Relaxed structures: CaF2

Hydrostatic pressure was applied to CaF2. The atoms and the lattice relaxed at each pressure.

CaF2 (P63/mmc), unstable to distortion according to a learned potential, relaxed in HSE06 (VASP):
{"group": "P6_3/mmc", "cell": {"a": 3.863, "c": 5.795}, "sites": [["Ca", "2c", "1/3", "2/3", 0.25], ["F", "2a", 0, 0, 0], ["F", "2d", "1/3", "2/3", 0.75]]}

CaF2 (P63/mmc), unstable to distortion according to a learned potential, relaxed in PBEsol (GPAW):
{"group": "P6_3/mmc", "cell": {"a": 3.845, "c": 5.618}, "sites": [["Ca", "2c", "1/3", "2/3", 0.25], ["F", "2a", 0, 0, 0], ["F", "2d", "1/3", "2/3", 0.75]]}

CaF2 (P63/mmc), unstable to distortion according to a learned potential, relaxed in PBEsol+D3 (SIESTA):
{"group": "P6_3/mmc", "cell": {"a": 3.846, "c": 5.398}, "sites": [["Ca", "2c", "1/3", "2/3", 0.25], ["F", "2a", 0, 0, 0], ["F", "2d", "1/3", "2/3", 0.75]]}

CaF2 (P63/mmc), at 4 GPa, relaxed in HSE06 (VASP):
{"group": "P6_3/mmc", "cell": {"a": 3.851, "c": 5.474}, "sites": [["Ca", "2c", "1/3", "2/3", 0.25], ["F", "2a", 0, 0, 0], ["F", "2d", "1/3", "2/3", 0.75]]}

CaF2 (P63/mmc), at 4 GPa, relaxed in PBEsol (GPAW):
{"group": "P6_3/mmc", "cell": {"a": 3.829, "c": 5.365}, "sites": [["Ca", "2c", "1/3", "2/3", 0.25], ["F", "2a", 0, 0, 0], ["F", "2d", "1/3", "2/3", 0.75]]}

CaF2 (P63/mmc), at 4 GPa, relaxed in r2SCAN (VASP):
{"group": "P6_3/mmc", "cell": {"a": 3.86, "c": 5.322}, "sites": [["Ca", "2c", "1/3", "2/3", 0.25], ["F", "2a", 0, 0, 0], ["F", "2d", "1/3", "2/3", 0.75]]}

CaF2 (P63/mmc), at 4 GPa, relaxed in PBEsol+D3 (SIESTA):
{"group": "P6_3/mmc", "cell": {"a": 3.823, "c": 5.241}, "sites": [["Ca", "2c", "1/3", "2/3", 0.25], ["F", "2a", 0, 0, 0], ["F", "2d", "1/3", "2/3", 0.75]]}

CaF2 (P63/mmc), at 8 GPa, relaxed in HSE06 (VASP):
{"group": "P6_3/mmc", "cell": {"a": 3.833, "c": 5.294}, "sites": [["Ca", "2c", "1/3", "2/3", 0.25], ["F", "2a", 0, 0, 0], ["F", "2d", "1/3", "2/3", 0.75]]}

CaF2 (P63/mmc), at 8 GPa, relaxed in PBEsol (GPAW):
{"group": "P6_3/mmc", "cell": {"a": 3.809, "c": 5.209}, "sites": [["Ca", "2c", "1/3", "2/3", 0.25], ["F", "2a", 0, 0, 0], ["F", "2d", "1/3", "2/3", 0.75]]}

CaF2 (P63/mmc), at 8 GPa, relaxed in r2SCAN (VASP):
{"group": "P6_3/mmc", "cell": {"a": 3.837, "c": 5.188}, "sites": [["Ca", "2c", "1/3", "2/3", 0.25], ["F", "2a", 0, 0, 0], ["F", "2d", "1/3", "2/3", 0.75]]}

CaF2 (P63/mmc), at 8 GPa, relaxed in PBEsol+D3 (SIESTA):
{"group": "P6_3/mmc", "cell": {"a": 3.797, "c": 5.119}, "sites": [["Ca", "2c", "1/3", "2/3", 0.25], ["F", "2a", 0, 0, 0], ["F", "2d", "1/3", "2/3", 0.75]]}

CaF2 (P63/mmc), at 12 GPa, relaxed in HSE06 (VASP):
{"group": "P6_3/mmc", "cell": {"a": 3.812, "c": 5.171}, "sites": [["Ca", "2c", "1/3", "2/3", 0.25], ["F", "2a", 0, 0, 0], ["F", "2d", "1/3", "2/3", 0.75]]}

CaF2 (P63/mmc), at 12 GPa, relaxed in PBEsol (GPAW):
{"group": "P6_3/mmc", "cell": {"a": 3.788, "c": 5.097}, "sites": [["Ca", "2c", "1/3", "2/3", 0.25], ["F", "2a", 0, 0, 0], ["F", "2d", "1/3", "2/3", 0.75]]}

CaF2 (P63/mmc), at 12 GPa, relaxed in r2SCAN (VASP):
{"group": "P6_3/mmc", "cell": {"a": 3.815, "c": 5.089}, "sites": [["Ca", "2c", "1/3", "2/3", 0.25], ["F", "2a", 0, 0, 0], ["F", "2d", "1/3", "2/3", 0.75]]}

CaF2 (P63/mmc), at 12 GPa, relaxed in PBEsol+D3 (SIESTA):
{"group": "P6_3/mmc", "cell": {"a": 3.776, "c": 5.025}, "sites": [["Ca", "2c", "1/3", "2/3", 0.25], ["F", "2a", 0, 0, 0], ["F", "2d", "1/3", "2/3", 0.75]]}
